Relaxed point defects in Cu2ZnSiTe2Se2 (C2)

Each is one defect in a periodic cell, named by the atoms that it adds and removes. Nearby atoms may have rearranged, and its site needn't be the most stable one. Unless it was free, the lattice is the bulk crystal's, which may come from another functional.

Zn in place of one Si atom (Cu12Se12Si5Te12Zn7, charge -2), loosely relaxed in r2SCAN:
48
Lattice="-3.8809 8.6401 -5.1669 3.8809 8.6401 5.1669 5.02 0 -10.3143" pbc="T T T"
Se 1.883 10.078 -13.519
Cu 2.546 11.525 -11.768
Cu 2.509 5.723 -11.7
Te 0.642 7.25 -10.939
Zn 4.939 8.557 -10.325
Zn 4.972 14.359 -10.318
Te 3.054 4.357 -9.635
Te 2.969 10.186 -9.629
Cu 1.116 8.593 -8.862
Se 5.606 7.155 -8.369
Se -0.765 10.054 -8.36
Se 5.635 12.932 -8.34
Zn 3.768 0.187 -7.732
Si 3.766 5.875 -7.735
Si 3.766 11.686 -7.733
Se 1.927 7.155 -7.099
Se 1.897 12.932 -7.127
Cu 0.016 5.755 -6.589
Cu 6.414 8.589 -6.604
Cu 0.02 11.5 -6.597
Te 4.477 4.358 -5.834
Te -1.87 7.296 -5.85
Te 4.564 10.183 -5.839
Zn 2.429 2.757 -5.239
Zn 2.591 8.558 -5.144
Zn 2.566 14.357 -5.149
Te 0.49 4.422 -4.469
Te 6.895 7.25 -4.526
Te 0.577 10.16 -4.503
Cu 5.027 5.723 -3.768
Cu -1.329 8.64 -3.755
Cu 4.992 11.52 -3.701
Se 3.15 7.149 -3.164
Se 3.108 12.931 -3.168
Si 1.255 0.169 -2.578
Si 1.256 5.93 -2.578
Si 1.257 11.673 -2.577
Se -0.636 7.15 -1.991
Se -0.593 12.933 -1.985
Se 5.65 10.076 -1.949
Cu 3.839 8.64 -1.4
Te 2.021 4.422 -0.686
Te 1.932 10.159 -0.651
Zn 0.082 2.756 0.083
Te 4.383 7.294 0.693
Cu 2.496 5.756 1.434
Cu 2.491 11.5 1.442
Se 3.275 10.054 3.206

Si in place of one Te atom (Cu12Se12Si7Te11Zn6, charge -1, atomic moments summing to 0.6 μB), relaxed in r2SCAN:
48
Lattice="-3.8809 8.6401 -5.1669 3.8809 8.6401 5.1669 5.02 0 -10.3143" pbc="T T T"
Se 1.739 10.123 -13.448
Cu 2.529 5.731 -11.742
Cu 2.37 11.659 -11.651
Te 0.65 7.296 -11.011
Zn 5.007 2.823 -10.315
Zn 5.003 8.548 -10.286
Zn 4.997 14.324 -10.321
Te 3.035 4.417 -9.613
Te 2.995 10.182 -9.644
Cu 1.123 8.616 -8.871
Se -0.769 10.056 -8.391
Se 5.614 7.148 -8.344
Se 5.641 12.909 -8.344
Si 3.748 0.17 -7.749
Si 3.763 11.669 -7.738
Si 3.836 5.783 -7.571
Se 1.912 7.124 -7.147
Se 1.896 12.92 -7.138
Cu 0.006 5.759 -6.569
Cu 6.406 8.59 -6.59
Cu 0.003 11.484 -6.613
Si 4.56 4.443 -5.81
Te -1.892 7.305 -5.822
Te 4.516 10.155 -5.84
Zn 2.741 3.019 -5.281
Zn 2.497 8.529 -5.207
Zn 2.535 14.33 -5.157
Te 0.511 4.384 -4.485
Te 6.864 7.259 -4.471
Te 0.516 10.171 -4.488
Cu 4.977 5.608 -3.864
Cu -1.421 8.679 -3.716
Cu 5.044 11.482 -3.728
Se 3.141 7.107 -3.234
Se 3.154 12.919 -3.176
Si 1.275 0.172 -2.591
Si 1.235 5.906 -2.607
Si 1.27 11.68 -2.58
Se -0.621 7.179 -1.984
Se 5.769 10.038 -1.95
Se -0.623 12.905 -1.969
Cu 3.904 8.579 -1.463
Te 2.007 4.416 -0.691
Te 2.006 10.135 -0.693
Te 4.392 7.271 0.69
Cu 2.481 5.742 1.446
Cu 2.51 11.48 1.422
Se 3.267 10.031 3.2

Si in place of one Cu atom (Cu11Se12Si7Te12Zn6, charge +3), loosely relaxed in r2SCAN:
48
Lattice="-3.8809 8.6401 -5.1669 3.8809 8.6401 5.1669 5.02 0 -10.3143" pbc="T T T"
Se 1.848 10.031 -13.506
Cu 2.485 5.757 -11.761
Cu 2.591 11.506 -11.743
Te 0.626 7.264 -10.957
Zn 5.011 8.681 -10.213
Zn 4.937 14.232 -10.196
Te 3.024 4.393 -9.675
Te 2.974 10.185 -9.615
Cu 1.12 8.618 -8.871
Se 5.621 7.169 -8.359
Se -0.741 10.058 -8.353
Se 5.633 12.869 -8.297
Si 3.773 5.894 -7.766
Si 3.728 11.666 -7.704
Se 1.881 7.115 -7.169
Se 1.857 12.91 -7.099
Cu 0.05 5.687 -6.554
Cu 6.337 8.612 -6.583
Cu -0.061 11.527 -6.613
Te 4.541 4.38 -5.875
Te -1.876 7.25 -5.851
Te 4.479 10.169 -5.801
Zn 2.544 2.799 -5.182
Zn 2.604 8.432 -5.239
Zn 2.481 14.312 -5.144
Te 0.497 4.348 -4.469
Te 6.868 7.256 -4.498
Te 0.547 10.186 -4.518
Si -1.348 8.657 -3.781
Cu 5.009 5.676 -3.736
Cu 5.011 11.518 -3.719
Se 3.171 7.166 -3.201
Se 3.111 12.91 -3.162
Si 1.326 5.901 -2.674
Si 1.239 0.249 -2.615
Si 7.606 8.677 -2.551
Si 1.26 11.715 -2.461
Se -0.675 7.205 -2.019
Se 5.832 10.046 -1.999
Se -0.611 12.967 -1.964
Cu 3.964 8.625 -1.444
Te 2.003 4.5 -0.676
Te 2.045 10.133 -0.663
Zn 0.018 2.886 -0.116
Te 4.396 7.312 0.714
Cu 2.503 5.791 1.455
Cu 2.482 11.458 1.462
Se 3.23 10.024 3.23

Si in place of one Cu atom (Cu11Se12Si7Te12Zn6, charge +2, atomic moments summing to 0.6 μB), relaxed in r2SCAN:
48
Lattice="-3.8809 8.6401 -5.1669 3.8809 8.6401 5.1669 5.02 0 -10.3143" pbc="T T T"
Se 1.616 10.222 -13.571
Cu 2.522 5.792 -11.799
Cu 2.542 11.506 -11.748
Te 0.645 7.312 -11.035
Zn 5.029 8.597 -10.252
Zn 4.991 14.275 -10.229
Te 2.962 4.451 -9.678
Te 3.001 10.154 -9.646
Cu 1.129 8.601 -8.9
Se -0.732 10.041 -8.371
Se 5.638 7.146 -8.345
Se 5.645 12.886 -8.312
Si 3.696 0.148 -7.753
Si 3.768 5.901 -7.757
Si 3.753 11.654 -7.732
Se 1.891 7.14 -7.154
Se 1.889 12.895 -7.105
Cu 0.051 5.71 -6.552
Cu 6.349 8.606 -6.578
Cu 0.012 11.462 -6.605
Te 4.521 4.402 -5.849
Te -1.856 7.295 -5.831
Te 4.487 10.163 -5.811
Zn 2.53 2.795 -5.19
Zn 2.595 8.432 -5.187
Zn 2.523 14.338 -5.164
Te 0.521 4.354 -4.469
Te 6.892 7.268 -4.491
Te 0.541 10.138 -4.493
Cu 5.046 5.68 -3.722
Cu 4.986 11.534 -3.73
Si -1.459 8.683 -3.616
Se 3.195 7.128 -3.173
Se 3.094 12.927 -3.163
Si 1.249 0.229 -2.607
Si 1.39 5.819 -2.602
Si 1.246 11.696 -2.495
Se -0.499 7.072 -1.957
Se 5.745 10.059 -1.988
Se -0.619 12.944 -1.952
Cu 3.912 8.608 -1.417
Te 2.018 10.145 -0.663
Te 2.059 4.384 -0.64
Zn -0.076 2.941 -0.162
Te 4.401 7.291 0.715
Cu 2.493 11.479 1.439
Cu 2.513 5.755 1.45
Se 3.224 10.022 3.193

Zn in place of one Cu atom (Cu31Se32Si16Te32Zn17, charge +1), relaxed in r2SCAN:
128
Lattice="15.2917 0 -5.1377 5.02 11.5201 -10.3143 -5.02 11.5201 10.3143" pbc="T T T"
Si 19.029 11.635 -12.856
Se 17.196 12.931 -12.286
Cu 15.313 11.509 -11.732
Te 13.428 13.04 -10.974
Zn 17.788 8.549 -10.283
Zn 11.458 11.399 -10.324
Zn 17.793 14.323 -10.282
Te 9.472 13.083 -9.662
Te 15.801 10.173 -9.626
Te 15.791 15.934 -9.622
Cu 13.918 8.632 -8.873
Zn 7.516 11.53 -8.883
Cu 13.909 14.392 -8.864
Se 12.038 10.042 -8.324
Se 5.596 12.966 -8.33
Se 12.021 15.786 -8.317
Si 16.546 5.913 -7.72
Si 10.186 8.768 -7.745
Si 10.154 14.565 -7.677
Se 14.683 7.167 -7.121
Se 8.3 10.027 -7.088
Se 14.684 12.929 -7.117
Se 8.286 15.817 -7.126
Se 14.673 18.686 -7.124
Cu 12.797 5.754 -6.574
Cu 6.38 8.626 -6.576
Cu 12.812 11.509 -6.568
Cu 6.417 14.409 -6.558
Cu 12.795 17.266 -6.568
Te 10.908 7.288 -5.819
Te 4.514 10.159 -5.814
Te 10.92 13.03 -5.81
Te 4.512 15.921 -5.825
Te 10.912 18.799 -5.818
Zn 15.277 2.851 -5.186
Zn 8.892 5.676 -5.153
Zn 8.897 11.481 -5.084
Zn 8.905 17.211 -5.12
Zn 15.247 20.035 -5.115
Te 13.276 4.415 -4.467
Te 6.895 7.291 -4.478
Te 13.291 10.17 -4.466
Te 6.882 13.056 -4.462
Te 13.288 15.926 -4.466
Te 6.892 18.809 -4.48
Te 13.278 21.686 -4.476
Cu 11.389 2.875 -3.715
Cu 5.006 5.755 -3.72
Cu 11.401 8.639 -3.712
Cu 4.996 11.516 -3.706
Cu 11.398 14.394 -3.703
Cu 5.002 17.277 -3.719
Cu 11.387 20.15 -3.708
Se 9.512 4.281 -3.17
Se 3.129 7.16 -3.173
Se 9.518 10.036 -3.163
Se 3.119 12.921 -3.174
Se 9.519 15.796 -3.164
Se 3.121 18.688 -3.183
Se 9.511 21.563 -3.173
Si 7.642 3.026 -2.567
Si 7.639 8.79 -2.558
Si 1.253 11.665 -2.569
Si 7.645 14.555 -2.551
Si 1.254 17.427 -2.569
Si 7.652 20.298 -2.568
Si 14.025 17.419 -2.546
Se 5.782 4.293 -1.967
Se 12.168 7.163 -1.972
Se 5.777 10.049 -1.968
Se 12.168 12.921 -1.965
Se 5.772 15.805 -1.977
Se 12.168 18.69 -1.961
Se 5.785 21.565 -1.984
Cu 3.884 2.892 -1.454
Cu 10.288 5.749 -1.416
Cu 3.896 8.634 -1.421
Cu 10.284 11.512 -1.412
Cu 3.895 14.388 -1.421
Cu 10.288 17.271 -1.412
Cu 3.922 20.133 -1.426
Te 2.011 4.414 -0.67
Te 8.406 7.282 -0.659
Te 2.011 10.162 -0.668
Te 8.396 13.039 -0.657
Te 2.01 15.918 -0.671
Te 8.398 18.796 -0.66
Te 1.983 21.639 -0.721
Zn 6.392 5.691 0.027
Zn 0.004 8.566 0
Zn 12.781 8.566 0.004
Zn 6.383 11.446 0.019
Zn 0.001 14.319 0.012
Zn 12.777 14.333 0
Zn 6.393 17.194 0
Te 4.388 7.294 0.681
Te 10.771 10.174 0.697
Te 4.382 13.05 0.68
Te 10.776 15.929 0.69
Te 4.379 18.797 0.68
Cu 2.498 5.766 1.439
Cu 8.879 8.637 1.449
Cu 2.494 11.516 1.437
Cu 8.88 14.403 1.445
Cu 2.489 17.263 1.439
Se 0.616 7.164 1.978
Se 7.001 10.041 1.991
Se 0.616 12.918 1.981
Se 7 15.807 1.986
Se 0.612 18.67 1.987
Si -1.251 5.913 2.582
Si 5.131 8.789 2.598
Si -1.253 11.669 2.585
Si 11.516 11.706 2.576
Si 5.134 14.547 2.589
Se 3.266 10.047 3.18
Se 9.647 12.931 3.193
Se 3.269 15.803 3.181
Cu 1.389 8.632 3.732
Cu 7.765 11.514 3.741
Cu 1.388 14.388 3.73
Te -0.499 10.158 4.485
Te 5.885 13.043 4.495
Te -0.494 15.919 4.488
Zn 3.874 11.441 5.159
Te 1.874 13.052 5.834
Cu -0.011 11.516 6.587
Se -1.892 12.925 7.123

Cu in place of one Zn atom (Cu33Se32Si16Te32Zn15, charge -1), relaxed in r2SCAN:
128
Lattice="15.2917 0 -5.1377 5.02 11.5201 -10.3143 -5.02 11.5201 10.3143" pbc="T T T"
Se 17.201 12.916 -12.282
Cu 15.316 11.509 -11.73
Te 13.42 13.035 -10.978
Zn 11.398 11.448 -10.297
Te 15.796 10.169 -9.623
Te 9.39 13.047 -9.639
Te 15.798 15.926 -9.626
Cu 13.91 8.629 -8.864
Cu 7.48 11.526 -8.868
Cu 13.902 14.393 -8.871
Se 5.615 12.948 -8.372
Se 12.022 10.034 -8.326
Se 12.019 15.8 -8.331
Si 10.15 8.783 -7.706
Si 3.805 11.686 -7.737
Si 10.146 14.542 -7.728
Si 16.544 17.427 -7.714
Se 14.69 7.157 -7.127
Se 8.282 10.05 -7.139
Se 14.68 12.924 -7.122
Se 8.28 15.798 -7.14
Se 14.68 18.686 -7.121
Cu 12.818 5.726 -6.551
Cu 6.407 8.629 -6.577
Cu 12.795 11.507 -6.573
Cu 6.394 14.37 -6.599
Cu 12.795 17.27 -6.573
Te 10.929 7.262 -5.82
Te 4.515 10.153 -5.826
Te 10.907 13.037 -5.821
Te 4.518 15.922 -5.836
Te 10.908 18.801 -5.818
Zn 8.889 11.439 -5.154
Zn 2.517 14.321 -5.174
Zn 8.893 17.197 -5.165
Cu 15.287 2.789 -5.134
Zn 8.915 5.68 -5.131
Zn 15.287 8.538 -5.139
Zn 2.519 8.561 -5.142
Zn 15.289 14.321 -5.138
Te 13.347 4.368 -4.48
Te 6.903 7.282 -4.477
Te 13.287 10.165 -4.469
Te 6.891 13.051 -4.483
Te 13.287 15.929 -4.468
Te 6.892 18.809 -4.478
Te 13.292 21.697 -4.464
Cu 11.436 2.889 -3.713
Cu 5.006 5.751 -3.719
Cu 11.394 8.626 -3.714
Cu 5.007 11.51 -3.723
Cu 11.392 14.393 -3.713
Cu 5 17.269 -3.724
Cu 11.407 20.16 -3.711
Se 9.53 4.265 -3.169
Se 3.13 7.162 -3.182
Se 9.512 10.036 -3.175
Se 3.125 12.92 -3.181
Se 9.51 15.802 -3.173
Se 3.121 18.68 -3.18
Se 9.517 21.559 -3.169
Si 7.645 3.034 -2.562
Si 14.015 5.883 -2.587
Si 7.645 8.781 -2.565
Si 1.257 11.665 -2.574
Si 14.032 11.664 -2.555
Si 7.644 14.538 -2.564
Si 7.644 20.307 -2.563
Si 1.279 5.882 -2.54
Se 5.767 4.276 -1.974
Se 12.168 7.167 -1.962
Se 5.783 10.044 -1.971
Se 12.169 12.926 -1.964
Se 5.784 15.809 -1.969
Se 12.173 18.686 -1.962
Se 5.776 21.566 -1.974
Cu 3.858 2.888 -1.421
Cu 10.289 5.746 -1.419
Cu 3.9 8.625 -1.423
Cu 10.286 11.504 -1.415
Cu 3.901 14.389 -1.424
Cu 10.293 17.264 -1.411
Cu 3.885 20.157 -1.422
Te 1.949 4.362 -0.656
Te 8.395 7.27 -0.664
Te 2.007 10.155 -0.672
Te 8.404 13.039 -0.659
Te 2.01 15.918 -0.671
Te 8.405 18.798 -0.661
Te 2.003 21.69 -0.675
Zn 6.375 5.681 0
Zn 12.771 8.561 0.009
Zn 6.398 11.439 0.018
Zn 12.768 14.32 0.038
Zn 6.394 17.196 0.032
Zn -0.001 20.098 0.002
Te 4.372 7.281 0.683
Te 10.781 10.162 0.684
Te 4.389 13.047 0.681
Te 10.778 15.932 0.698
Te 4.39 18.811 0.681
Cu 2.476 5.737 1.415
Cu 8.888 8.631 1.44
Cu 2.497 11.511 1.435
Cu 2.5 17.274 1.438
Cu 8.903 14.37 1.462
Se 0.605 7.155 1.983
Se 7.009 10.036 1.991
Se 0.613 12.918 1.977
Se 7.015 15.787 1.996
Se 0.615 18.679 1.977
Si 5.138 8.784 2.585
Si 11.482 11.687 2.609
Si 5.143 14.542 2.6
Si -1.254 17.427 2.587
Se 3.271 10.043 3.184
Se 9.673 12.948 3.23
Se 3.275 15.807 3.189
Cu 1.383 8.627 3.729
Cu 7.808 11.515 3.731
Cu 1.391 14.388 3.735
Te -0.5 10.161 4.484
Te 5.906 13.035 4.5
Te -0.503 15.915 4.486
Zn 3.888 11.45 5.166
Te 1.874 13.047 5.841
Cu -0.026 11.515 6.596
Se -1.909 12.914 7.14
